Relaxed structures from a DFT study of these cases:
- tricarbonyl(trimethylenemethane)ruthenium adsorbed on a full inhibitor layer of 2,2,6,6-tetramethyl-3,5-heptanedione (enol) (bound by Hthd → C11H19O2* + ½ H2; 1.9 per nm²) on bare Ru(0001)
- the reaction Ru(tmm)(CO)3 → C7H5O3Ru* + H* (by C-H scission; Ru(tmm)(CO)3 = tricarbonyl(trimethylenemethane)ruthenium) at a full inhibitor layer of 2,2,6,6-tetramethyl-3,5-heptanedione (enol) (bound by Hthd → C11H19O2* + ½ H2; 1.9 per nm²) on bare Ru(0001)
- the reaction [C11H19O2]* + Ru(tmm)(CO)3 → [C11H19O2]Ru(tmm)(CO)2* + CO (Ru(tmm)(CO)3 = tricarbonyl(trimethylenemethane)ruthenium) at a full inhibitor layer of 2,2,6,6-tetramethyl-3,5-heptanedione (enol) (bound by Hthd → C11H19O2* + ½ H2; 1.9 per nm²) on bare Ru(0001)
- tricarbonyl(trimethylenemethane)ruthenium adsorbed on a full inhibitor layer of 2,2,6,6-tetramethyl-3,5-heptanedione (enol) (bound by Hthd → C11H19O2* + ½ H2; 1.9 per nm²), less one molecule per cell, on bare Ru(0001)
- the reaction Ru(tmm)(CO)3 → Ru(tmm)(CO)2* + CO* (Ru(tmm)(CO)3 = tricarbonyl(trimethylenemethane)ruthenium) at a full inhibitor layer of 2,2,6,6-tetramethyl-3,5-heptanedione (enol) (bound by Hthd → C11H19O2* + ½ H2; 1.9 per nm²), less one molecule per cell, on bare Ru(0001)

They can include metastable forms and reference structures, such as a clean host or a free molecule. Learned potentials proposed many of the starting structures, and made any amorphous part.

A slab (C40H63O9Ru101), relaxed in r2SCAN+rVV10 with the first 50 atoms held:
213
Lattice="13.485 0 0 -6.7425 11.6784 0 0 0 30" pbc="T T F"
Ru 0 1.557 6
Ru 2.697 1.557 6
Ru 5.394 1.557 6
Ru 8.091 1.557 6
Ru 10.788 1.557 6
Ru -1.349 3.893 6
Ru 1.348 3.893 6
Ru 4.045 3.893 6
Ru 6.742 3.893 6
Ru 9.439 3.893 6
Ru -2.697 6.229 6
Ru 0 6.229 6
Ru 2.697 6.229 6
Ru 5.394 6.229 6
Ru 8.091 6.229 6
Ru -4.046 8.564 6
Ru -1.349 8.564 6
Ru 1.348 8.564 6
Ru 4.045 8.564 6
Ru 6.742 8.564 6
Ru -5.394 10.9 6
Ru -2.697 10.9 6
Ru 0 10.9 6
Ru 2.697 10.9 6
Ru 5.394 10.9 6
Ru 1.348 0.779 8.126
Ru 4.045 0.779 8.126
Ru 6.742 0.779 8.126
Ru 9.439 0.779 8.126
Ru 12.136 0.779 8.126
Ru 0 3.114 8.126
Ru 2.697 3.114 8.126
Ru 5.394 3.114 8.126
Ru 8.091 3.114 8.126
Ru 10.788 3.114 8.126
Ru -1.349 5.45 8.126
Ru 1.348 5.45 8.126
Ru 4.045 5.45 8.126
Ru 6.742 5.45 8.126
Ru 9.439 5.45 8.126
Ru -2.697 7.786 8.126
Ru 0 7.786 8.126
Ru 2.697 7.786 8.126
Ru 5.394 7.786 8.126
Ru 8.091 7.786 8.126
Ru -4.046 10.121 8.126
Ru -1.349 10.121 8.126
Ru 1.348 10.121 8.126
Ru 4.045 10.121 8.126
Ru 6.742 10.121 8.126
Ru 4.038 3.891 10.242
Ru 9.444 3.894 10.25
Ru -2.683 6.23 10.248
Ru -0.004 6.227 10.236
Ru 2.699 6.23 10.245
Ru 5.4 6.234 10.243
Ru -1.351 8.55 10.243
Ru 1.349 8.571 10.239
Ru 4.045 8.557 10.21
Ru 6.736 8.564 10.242
Ru 2.698 10.896 10.247
Ru 10.806 1.547 10.28
Ru -0.012 1.554 10.284
Ru 2.7 1.551 10.259
Ru 5.383 1.554 10.251
Ru 8.079 1.555 10.252
Ru -1.347 3.906 10.267
Ru 1.331 3.884 10.256
Ru 6.747 3.898 10.251
Ru 8.098 6.23 10.265
Ru -4.039 8.574 10.258
Ru -5.38 10.909 10.257
Ru -2.693 10.91 10.256
Ru -0.008 10.912 10.259
Ru 5.393 10.899 10.268
Ru 1.358 0.781 12.295
Ru 6.686 0.805 12.326
Ru 9.393 0.778 12.289
Ru 2.689 3.124 12.273
Ru 10.789 3.098 12.305
Ru 5.379 3.154 12.275
Ru 8.092 3.155 12.273
Ru 1.374 5.463 12.269
Ru 4.049 5.474 12.262
Ru 6.765 5.467 12.28
Ru 9.422 5.472 12.292
Ru -2.71 7.782 12.296
Ru -0.008 7.783 12.273
Ru 2.679 7.776 12.264
Ru 5.368 7.762 12.311
Ru 8.115 7.763 12.287
Ru -4.023 10.119 12.291
Ru -1.318 10.083 12.327
Ru 1.346 10.07 12.275
Ru 6.809 10.097 12.312
Ru 12.125 0.699 12.391
Ru 0.011 3.144 12.353
Ru 4.043 10.087 12.394
Ru 4.001 0.835 12.508
Ru -1.332 5.465 12.521
H 8.496 0.389 14.057
O 6.204 1.057 14.318
C 4.614 9.267 14.327
O 11.773 0.063 14.38
O 10.737 3.033 14.399
O -0.005 3.621 14.355
H 4.598 4.215 14.386
O 6.936 9.648 14.42
C 4.18 10.733 14.414
C 3.912 0.161 14.546
C 4.906 1.292 14.495
C -0.427 4.86 14.549
H 2.033 6.57 14.485
H 1.509 9.651 14.465
O -1.32 10.033 14.473
C -1.882 5.193 14.604
H 6.249 3.587 14.668
H 2.234 4.809 14.669
H 3.853 8.626 14.745
C 5.931 8.993 14.826
H 9.799 1.38 14.878
H 2.998 0.456 15.039
C 9.087 0.572 14.997
H 2.574 2.729 15.03
C 10.779 4.107 15.044
H 6.674 6.262 14.981
H -0.183 7.632 15.028
C 5.259 3.721 15.117
H -2.067 6.128 15.108
C -2.247 10.636 15.063
H 8.196 4.69 15.238
C 1.891 5.719 15.168
H 8.024 7.366 15.195
H -4.226 8.946 15.334
H 8.38 2.953 15.438
H -2.687 8.09 15.45
C 3.011 10.957 15.406
C 1.944 9.877 15.457
C 4.667 2.397 15.566
C 0.437 5.618 15.596
H 8.294 0.859 15.69
H 4.429 6.775 15.65
C 7.128 6.973 15.676
C 3.202 2.619 15.923
C 8.515 3.913 15.934
C -0.048 7.017 15.93
H 2.3 8.93 15.866
H 5.371 4.414 15.956
H 2.534 5.886 16.035
C 6.123 8.066 16.032
C -3.379 8.737 15.991
H 1.115 10.224 16.077
C 9.976 4.127 16.346
C -2.701 10.047 16.398
H 2.787 1.81 16.521
H 3.115 3.535 16.51
H 9.746 6.269 16.498
H -0.981 7.013 16.492
C 4.846 7.357 16.475
O 0.111 1.15 16.579
H 6.513 1.929 16.618
H 7.418 6.439 16.583
H 0.698 7.507 16.559
H -4.617 11.077 16.579
H 10.383 2.025 16.712
H 0.8 3.768 16.677
H -0.717 9.242 16.748
H 11.225 0.079 16.795
C 5.443 1.956 16.82
H 7.868 3.948 16.815
H 4.083 8.041 16.849
C 3.613 11.1 16.813
C 0.379 4.753 16.867
H -3.744 8.226 16.883
H 7.607 9.39 16.897
C 10.076 5.437 17.113
H 5.138 0.965 17.151
C 10.443 2.972 17.236
H -0.648 4.63 17.207
C 6.67 8.922 17.182
H 3.917 10.125 17.196
C -3.724 10.871 17.172
H 5.09 6.661 17.283
C -1.49 9.774 17.293
H 3.423 0.136 17.534
H -2.399 5.642 17.469
H 5.967 9.711 17.456
H 2.871 11.512 17.503
H 5.252 2.659 17.635
H 11.474 3.113 17.56
C 0.202 1.321 17.704
H 0.944 5.238 17.669
H -1.064 10.702 17.679
H 9.423 5.389 17.989
H -4.034 10.297 18.048
H 9.81 2.925 18.127
H 6.842 8.288 18.057
H -1.799 9.163 18.147
H 7.326 10.385 19.318
H 5.026 11.268 19.396
Ru 0.36 1.538 19.61
C 2.145 2.213 19.58
O 3.225 2.594 19.59
C -0.501 3.232 19.789
O -1.038 4.228 19.972
C -5.891 11.084 20.1
C 12.085 0.268 20.179
H -4.911 10.954 20.544
H 11.297 0.813 20.684
C 6.553 11.668 20.887
C 0.24 1.017 21.785
H 1.204 0.917 22.268
H -0.508 1.58 22.329

A slab (C40H63O9Ru101), relaxed in r2SCAN+rVV10 with the first 50 atoms held:
213
Lattice="13.485 0 0 -6.7425 11.6784 0 0 0 30" pbc="T T F"
Ru 0 1.557 6
Ru 2.697 1.557 6
Ru 5.394 1.557 6
Ru 8.091 1.557 6
Ru 10.788 1.557 6
Ru -1.349 3.893 6
Ru 1.348 3.893 6
Ru 4.045 3.893 6
Ru 6.742 3.893 6
Ru 9.439 3.893 6
Ru -2.697 6.229 6
Ru 0 6.229 6
Ru 2.697 6.229 6
Ru 5.394 6.229 6
Ru 8.091 6.229 6
Ru -4.046 8.564 6
Ru -1.349 8.564 6
Ru 1.348 8.564 6
Ru 4.045 8.564 6
Ru 6.742 8.564 6
Ru -5.394 10.9 6
Ru -2.697 10.9 6
Ru 0 10.9 6
Ru 2.697 10.9 6
Ru 5.394 10.9 6
Ru 1.348 0.779 8.126
Ru 4.045 0.779 8.126
Ru 6.742 0.779 8.126
Ru 9.439 0.779 8.126
Ru 12.136 0.779 8.126
Ru 0 3.114 8.126
Ru 2.697 3.114 8.126
Ru 5.394 3.114 8.126
Ru 8.091 3.114 8.126
Ru 10.788 3.114 8.126
Ru -1.349 5.45 8.126
Ru 1.348 5.45 8.126
Ru 4.045 5.45 8.126
Ru 6.742 5.45 8.126
Ru 9.439 5.45 8.126
Ru -2.697 7.786 8.126
Ru 0 7.786 8.126
Ru 2.697 7.786 8.126
Ru 5.394 7.786 8.126
Ru 8.091 7.786 8.126
Ru -4.046 10.121 8.126
Ru -1.349 10.121 8.126
Ru 1.348 10.121 8.126
Ru 4.045 10.121 8.126
Ru 6.742 10.121 8.126
Ru 5.382 1.554 10.248
Ru 4.04 3.891 10.243
Ru 9.444 3.895 10.249
Ru -2.683 6.231 10.246
Ru -0.004 6.225 10.242
Ru 2.699 6.23 10.246
Ru 5.4 6.235 10.245
Ru -1.352 8.55 10.243
Ru 1.349 8.571 10.24
Ru 4.045 8.558 10.212
Ru 6.736 8.564 10.242
Ru 2.697 10.895 10.247
Ru 10.805 1.545 10.28
Ru -0.013 1.555 10.284
Ru 2.7 1.552 10.259
Ru 8.08 1.555 10.251
Ru -1.347 3.906 10.267
Ru 1.332 3.885 10.257
Ru 6.745 3.897 10.251
Ru 8.098 6.23 10.265
Ru -4.039 8.574 10.258
Ru -5.381 10.908 10.257
Ru -2.692 10.91 10.257
Ru -0.007 10.911 10.258
Ru 5.393 10.898 10.269
Ru 1.358 0.782 12.294
Ru 6.684 0.81 12.323
Ru 9.392 0.776 12.288
Ru 2.689 3.121 12.273
Ru 5.38 3.149 12.273
Ru 10.786 3.097 12.301
Ru 8.09 3.155 12.272
Ru 1.374 5.465 12.272
Ru 4.054 5.471 12.264
Ru 6.762 5.465 12.28
Ru 9.424 5.474 12.292
Ru -2.71 7.784 12.296
Ru -0.01 7.785 12.274
Ru 2.681 7.775 12.265
Ru 5.367 7.763 12.308
Ru 8.113 7.762 12.287
Ru -4.024 10.118 12.292
Ru -1.316 10.086 12.327
Ru 1.346 10.068 12.275
Ru 6.809 10.097 12.315
Ru 12.125 0.701 12.39
Ru 0.009 3.141 12.355
Ru 4.047 10.087 12.401
Ru 3.997 0.832 12.505
Ru -1.33 5.463 12.518
H 8.48 0.355 14.034
O 6.196 1.117 14.307
C 4.616 9.286 14.339
O 11.77 0.084 14.38
O 10.706 3.042 14.393
O -0.049 3.599 14.359
H 2.008 6.515 14.448
O 6.935 9.675 14.43
C 4.18 10.752 14.421
C 3.924 0.175 14.547
C 4.894 1.328 14.492
H 4.496 4.289 14.477
C -0.456 4.842 14.547
H 1.591 9.583 14.47
O -1.289 10.06 14.471
H 2.187 4.75 14.648
C -1.906 5.198 14.595
H 6.162 3.675 14.653
H 9.766 1.39 14.841
H 3.857 8.647 14.763
C 5.93 9.033 14.854
H 3.005 0.454 15.04
C 9.065 0.573 14.972
C 10.739 4.123 15.026
H 6.638 6.318 15.003
H -0.175 7.612 15.013
H 2.532 2.697 15.065
C 1.866 5.671 15.142
H -2.081 6.136 15.097
C -2.217 10.659 15.065
C 5.191 3.773 15.153
H 8.149 4.74 15.205
H 8.009 7.4 15.221
H -4.205 8.98 15.336
H 8.323 3 15.393
H -2.671 8.111 15.44
C 3.009 10.976 15.408
C 1.962 9.877 15.471
C 4.639 2.419 15.575
C 0.418 5.593 15.592
H 8.262 0.865 15.651
H 4.412 6.84 15.734
C 7.108 7.017 15.702
C 8.46 3.956 15.896
C -0.046 7.001 15.918
C 3.173 2.598 15.951
H 5.337 4.423 16.021
H 2.53 5.841 15.994
C -3.355 8.761 15.988
H 2.317 8.965 15.953
H 1.094 10.237 16.025
C 6.124 8.124 16.072
C 9.92 4.158 16.316
C -2.662 10.062 16.401
H 2.786 1.775 16.549
H 3.066 3.508 16.544
H 9.726 6.304 16.458
H -0.977 7.015 16.483
C 4.846 7.433 16.541
H 0.711 7.486 16.54
O 0.09 1.131 16.633
H 6.51 2.018 16.611
H 7.392 6.471 16.604
H -4.565 11.111 16.616
H 10.177 2.045 16.733
H 0.736 3.736 16.682
H -0.68 9.242 16.725
H 11.181 0.178 16.792
C 5.441 1.973 16.812
H 7.81 3.988 16.775
C 3.607 11.154 16.813
C 0.354 4.737 16.87
H 4.095 8.131 16.914
H -3.72 8.25 16.88
H 7.627 9.453 16.896
H 5.199 0.951 17.098
C 10.034 5.469 17.079
C 10.363 2.999 17.212
H -0.672 4.652 17.227
C 6.703 8.977 17.208
H 3.968 10.199 17.198
C -3.67 10.884 17.196
C -1.446 9.77 17.283
H 11.429 3.054 17.438
H -2.439 5.658 17.441
H 5.095 6.75 17.358
H 6.007 9.758 17.519
H 2.843 11.522 17.504
H 3.494 0.137 17.572
H 5.21 2.628 17.655
H 0.949 5.207 17.658
H -1.013 10.691 17.679
C 0.212 1.178 17.767
H 9.371 5.437 17.948
H 9.801 3.039 18.149
H 6.912 8.34 18.072
H -1.753 9.15 18.13
H -3.978 10.294 18.062
H -1.235 3.56 19.317
H 11.069 1.386 19.441
C 2.205 1.925 19.646
Ru 0.421 1.248 19.679
O 3.262 2.368 19.654
C -5.892 11.087 19.939
C -0.581 3.213 20.105
C 11.74 1.101 20.241
O -5.659 9.99 20.177
H 0.084 3.954 20.532
H 11.487 0.194 20.778
C -1.003 2.118 20.921
C -0.019 1.64 21.841
H 0.652 2.353 22.304
H -0.229 0.743 22.411

A slab (C40H63O9Ru101), relaxed in r2SCAN+rVV10 with the first 50 atoms held:
213
Lattice="13.485 0 0 -6.7425 11.6784 0 0 0 30" pbc="T T F"
Ru 0 1.557 6
Ru 2.697 1.557 6
Ru 5.394 1.557 6
Ru 8.091 1.557 6
Ru 10.788 1.557 6
Ru -1.349 3.893 6
Ru 1.348 3.893 6
Ru 4.045 3.893 6
Ru 6.742 3.893 6
Ru 9.439 3.893 6
Ru -2.697 6.229 6
Ru 0 6.229 6
Ru 2.697 6.229 6
Ru 5.394 6.229 6
Ru 8.091 6.229 6
Ru -4.046 8.564 6
Ru -1.349 8.564 6
Ru 1.348 8.564 6
Ru 4.045 8.564 6
Ru 6.742 8.564 6
Ru -5.394 10.9 6
Ru -2.697 10.9 6
Ru 0 10.9 6
Ru 2.697 10.9 6
Ru 5.394 10.9 6
Ru 1.348 0.779 8.126
Ru 4.045 0.779 8.126
Ru 6.742 0.779 8.126
Ru 9.439 0.779 8.126
Ru 12.136 0.779 8.126
Ru 0 3.114 8.126
Ru 2.697 3.114 8.126
Ru 5.394 3.114 8.126
Ru 8.091 3.114 8.126
Ru 10.788 3.114 8.126
Ru -1.349 5.45 8.126
Ru 1.348 5.45 8.126
Ru 4.045 5.45 8.126
Ru 6.742 5.45 8.126
Ru 9.439 5.45 8.126
Ru -2.697 7.786 8.126
Ru 0 7.786 8.126
Ru 2.697 7.786 8.126
Ru 5.394 7.786 8.126
Ru 8.091 7.786 8.126
Ru -4.046 10.121 8.126
Ru -1.349 10.121 8.126
Ru 1.348 10.121 8.126
Ru 4.045 10.121 8.126
Ru 6.742 10.121 8.126
Ru 1.347 3.896 10.209
Ru 4.054 3.89 10.224
Ru 6.762 3.879 10.247
Ru 2.709 6.218 10.224
Ru 5.402 6.219 10.24
Ru 8.105 6.226 10.25
Ru -4.037 8.542 10.246
Ru 1.341 8.575 10.236
Ru 4.048 8.56 10.206
Ru 6.74 8.562 10.234
Ru -5.408 10.888 10.25
Ru 2.691 10.909 10.238
Ru 5.399 1.543 10.264
Ru -0.009 1.57 10.252
Ru 2.706 1.559 10.274
Ru 8.078 1.556 10.276
Ru 10.794 1.558 10.263
Ru -1.33 3.906 10.271
Ru 9.441 3.89 10.267
Ru -2.683 6.218 10.276
Ru -0.017 6.228 10.262
Ru -1.352 8.577 10.271
Ru -2.673 10.915 10.264
Ru -0.012 10.906 10.282
Ru 5.387 10.885 10.258
Ru 2.723 7.791 12.23
Ru 12.165 0.736 12.323
Ru 1.365 0.808 12.328
Ru 9.439 0.798 12.291
Ru 8.129 3.107 12.303
Ru 10.766 3.123 12.284
Ru 5.417 3.155 12.282
Ru 6.781 5.448 12.285
Ru 9.451 5.449 12.291
Ru 1.374 5.452 12.256
Ru 4.049 5.472 12.251
Ru -2.71 7.765 12.291
Ru 0.013 7.803 12.287
Ru 8.087 7.814 12.29
Ru -4.041 10.087 12.255
Ru 1.379 10.121 12.281
Ru 3.957 10.076 12.333
Ru 6.752 0.755 12.377
Ru -0.008 3.048 12.352
Ru 2.666 3.126 12.359
Ru -1.321 5.466 12.401
Ru 5.365 7.725 12.376
Ru -1.341 10.116 12.376
Ru 6.782 10.084 12.411
Ru 3.992 0.821 12.46
C -4.062 11.628 13.918
C 3.879 2.883 14.001
O 5.724 10.993 14
H 1.316 4.997 14.07
O 7.298 8.752 14.051
H 12.093 1.641 14.239
H 2.45 6.5 14.204
H -0.508 7.702 14.224
C -0.661 2.461 14.306
H 6.891 5.226 14.293
H 1.237 8.239 14.303
C 4.64 10.21 14.346
O -4.16 10.461 14.326
O 6.635 0.767 14.434
O 4.933 3.438 14.357
C 6.15 8.064 14.376
C 4.888 8.764 14.362
O -1.568 9.908 14.429
O -1.192 5.494 14.503
H 10.214 0.976 14.619
H 8.299 6.364 14.594
H -1.235 3.324 14.663
C 1.8 5.784 14.728
H 1.83 10.566 14.743
Ru 2.439 1.726 14.751
C 0.392 7.835 14.873
H 4.093 8.218 14.854
H 7.294 3.219 15.019
H 4.598 5.861 15.005
C 7.38 5.94 15.006
H 8.578 2.041 15.127
H -3.838 8.385 15.059
H -2.284 7.559 15.211
C 0.331 2.075 15.345
H 2.469 5.163 15.323
H -6.456 11.569 15.28
C 6.386 6.993 15.463
H 2.458 9.084 15.492
C 10.535 0.562 15.588
C -0.589 5.731 15.61
C 0.748 6.518 15.553
H 0.087 8.612 15.566
C -1.748 10.247 15.64
C 2.434 10.166 15.571
C 3.842 10.732 15.563
C 6.333 0.71 15.662
C 7.894 2.637 15.722
H 0.953 4.075 15.728
C 0.673 0.764 15.777
H 11.502 0.987 15.847
H 7.679 5.291 15.831
C -3.067 8.076 15.764
C 5.105 6.283 15.877
C 1.093 3.058 16.015
O 10.25 4.627 16.249
C -1.217 11.398 16.238
H 9.825 0.898 16.334
H 8.49 3.323 16.322
H 4.421 6.946 16.408
H -3.499 7.337 16.442
H 7.854 8.29 16.401
C 3.126 1.5 16.486
H 5.241 3.138 16.501
H 5.347 5.456 16.546
H 1.92 10.404 16.504
C 6.965 1.785 16.578
C -2.535 9.267 16.557
H -4.409 10.401 16.564
C 6.994 7.695 16.691
H 0.93 0.638 16.824
C -1.086 5.381 16.85
H 2.334 7.342 16.753
H 5.605 10.515 16.84
C 1.413 6.777 16.911
C 4.538 10.284 16.862
H 4.414 9.213 17.029
H 1.34 2.916 17.061
C -2.373 4.82 17.111
C 5.934 2.723 17.228
H 6.269 8.345 17.175
H -0.828 8.122 17.287
C -3.702 9.968 17.268
H -1.415 11.515 17.293
H 1.688 5.836 17.394
H 7.317 6.944 17.417
H 8.456 0.411 17.467
O 3.279 1.416 17.624
H 0.794 7.35 17.598
H 6.485 3.551 17.686
H -0.456 5.588 17.696
C -1.615 8.756 17.678
H 4.095 10.809 17.712
C 7.691 1.124 17.764
H 10.283 2.422 17.839
H -4.228 9.224 17.872
H -3.351 10.745 17.946
H 5.375 2.226 18.016
H 8.672 4.433 18.136
H -1.167 9.573 18.246
H 6.983 0.596 18.405
H 8.164 1.9 18.367
H 11.964 2.57 18.36
H -2.206 8.144 18.365
C 10.936 2.868 18.587
C 10.797 4.397 18.571
C 9.359 4.803 18.896
H 9.265 5.892 18.934
H -0.731 4.627 19.522
H 10.672 2.467 19.57
C -1.755 4.99 19.628
H -1.741 6.082 19.59
H 9.059 4.403 19.869
H -2.101 4.696 20.622

A slab (C33H57O6Ru100), relaxed in r2SCAN+rVV10 with the first 50 atoms held:
196
Lattice="13.485 0 0 -6.7425 11.6784 0 0 0 25" pbc="T T F"
Ru 0 1.557 6
Ru 2.697 1.557 6
Ru 5.394 1.557 6
Ru 8.091 1.557 6
Ru 10.788 1.557 6
Ru -1.349 3.893 6
Ru 1.348 3.893 6
Ru 4.045 3.893 6
Ru 6.742 3.893 6
Ru 9.439 3.893 6
Ru -2.697 6.229 6
Ru 0 6.229 6
Ru 2.697 6.229 6
Ru 5.394 6.229 6
Ru 8.091 6.229 6
Ru -4.046 8.564 6
Ru -1.349 8.564 6
Ru 1.348 8.564 6
Ru 4.045 8.564 6
Ru 6.742 8.564 6
Ru -5.394 10.9 6
Ru -2.697 10.9 6
Ru 0 10.9 6
Ru 2.697 10.9 6
Ru 5.394 10.9 6
Ru 1.348 0.779 8.126
Ru 4.045 0.779 8.126
Ru 6.742 0.779 8.126
Ru 9.439 0.779 8.126
Ru 12.136 0.779 8.126
Ru 0 3.114 8.126
Ru 2.697 3.114 8.126
Ru 5.394 3.114 8.126
Ru 8.091 3.114 8.126
Ru 10.788 3.114 8.126
Ru -1.349 5.45 8.126
Ru 1.348 5.45 8.126
Ru 4.045 5.45 8.126
Ru 6.742 5.45 8.126
Ru 9.439 5.45 8.126
Ru -2.697 7.786 8.126
Ru 0 7.786 8.126
Ru 2.697 7.786 8.126
Ru 5.394 7.786 8.126
Ru 8.091 7.786 8.126
Ru -4.046 10.121 8.126
Ru -1.349 10.121 8.126
Ru 1.348 10.121 8.126
Ru 4.045 10.121 8.126
Ru 6.742 10.121 8.126
Ru 5.392 1.553 10.242
Ru -1.352 3.886 10.246
Ru 1.357 3.882 10.243
Ru 4.05 3.895 10.249
Ru 6.747 3.892 10.243
Ru 9.444 3.894 10.249
Ru -0.005 6.217 10.247
Ru 2.698 6.231 10.249
Ru 5.39 6.23 10.237
Ru -1.352 8.57 10.25
Ru 6.752 8.573 10.221
Ru -2.69 10.892 10.23
Ru -0.004 1.562 10.27
Ru 2.701 1.555 10.267
Ru 8.09 1.565 10.256
Ru 10.797 1.568 10.279
Ru -2.686 6.23 10.264
Ru 8.097 6.239 10.257
Ru -4.034 8.563 10.263
Ru 1.353 8.581 10.257
Ru 4.062 8.556 10.258
Ru -5.397 10.895 10.265
Ru -0.011 10.892 10.267
Ru 2.683 10.901 10.273
Ru 5.403 10.904 10.254
Ru 1.399 0.782 12.29
Ru 4.01 0.776 12.295
Ru 6.742 0.829 12.298
Ru 9.439 0.801 12.307
Ru 12.187 0.753 12.325
Ru 0.029 3.134 12.31
Ru 2.727 3.097 12.288
Ru 5.374 3.139 12.281
Ru 8.072 3.161 12.276
Ru 10.779 3.155 12.324
Ru -1.328 5.411 12.297
Ru 1.387 5.441 12.262
Ru 6.744 5.426 12.28
Ru 4.052 5.455 12.284
Ru 9.411 5.482 12.283
Ru -2.742 7.799 12.303
Ru 0.003 7.757 12.28
Ru 2.699 7.769 12.278
Ru 8.137 7.771 12.316
Ru -4.021 10.134 12.293
Ru 1.311 10.113 12.339
Ru 5.347 7.731 12.374
Ru 4.014 10.145 12.379
Ru 6.752 10.195 12.424
Ru -1.35 10.123 12.494
O 6.598 8.587 13.854
O -0.286 4.383 14.142
H -0.253 6.993 14.084
O 5.997 11.292 14.105
H 9.877 1.495 14.164
O 6.61 1.075 14.407
O 10.438 3.742 14.37
C 5.362 8.334 14.42
C 4.428 9.462 14.427
O 0.831 10.129 14.361
C -0.464 9.821 14.472
C 4.773 10.837 14.482
C -1.529 10.87 14.533
H 2.123 11.657 14.542
H 2.279 3.908 14.557
H -2.581 7.975 14.581
H 7.998 4.486 14.819
H 1.223 7.836 14.789
C 9.57 0.722 14.912
H 5.254 5.514 14.871
H 1.971 5.601 14.917
H 6.905 6.16 14.894
H 3.487 9.232 14.91
C 5.665 0.475 14.98
C 0.202 7.508 14.978
H -2.429 10.514 15.011
H 12.156 1.739 15.185
H 3.869 2.549 15.273
H 8.216 2.834 15.334
H 5.544 3.072 15.42
C -0.37 4.349 15.435
C 2.117 4.62 15.375
C 5.964 6.116 15.449
C -0.681 8.642 15.443
C 10.799 0.065 15.507
H 1.083 2.086 15.644
C 10.639 4.136 15.551
H 3.31 7.055 15.635
C -2.11 8.144 15.566
H 9.03 1.29 15.668
C 8.161 3.857 15.696
H 0.211 6.699 15.705
C 5.429 7.506 15.706
C 4.737 2.547 15.932
C 11.808 1.097 15.994
H 3.032 4.656 15.964
H 9.193 6.399 15.958
H 3.106 0.333 16.145
C -1.58 4.415 16.104
H -2.104 7.184 16.08
H -2.76 8.824 16.122
C 0.935 4.189 16.227
C 5.14 1.11 16.269
H 7.292 3.937 16.345
H 7.414 8.218 16.258
H 12.676 0.598 16.425
H 6.15 5.613 16.399
C 4.056 7.374 16.366
C 9.403 4.286 16.456
H 2.761 10.274 16.48
C 1.099 2.695 16.553
C 6.397 8.248 16.65
C 3.569 10.96 16.736
H 11.355 1.725 16.761
H 4.488 3.089 16.849
C 9.258 5.764 16.846
H 3.719 8.298 16.832
C -0.197 9.072 16.837
H 6.112 9.296 16.764
H 0.833 9.428 16.798
C 3.934 0.379 16.858
H 7.14 1.685 16.896
H 2.059 2.547 17.048
H 4.106 6.607 17.144
H 0.308 2.353 17.22
H -1.548 4.569 17.172
H -0.828 9.862 17.242
H 4.378 10.405 17.212
H -2.565 11.042 17.174
C 6.293 1.127 17.287
H 8.342 5.897 17.427
H 0.834 6.03 17.431
H 6.63 0.12 17.536
H 9.534 2.386 17.535
H -3.389 6.105 17.456
H -0.248 8.222 17.523
H 3.173 11.668 17.469
C 0.945 4.952 17.56
H 6.387 7.779 17.637
H 3.586 0.92 17.741
C 9.517 3.457 17.744
H 1.906 4.777 18.049
H 5.952 1.612 18.205
H 0.168 4.602 18.242
H 10.405 3.706 18.327
H 8.642 3.656 18.37
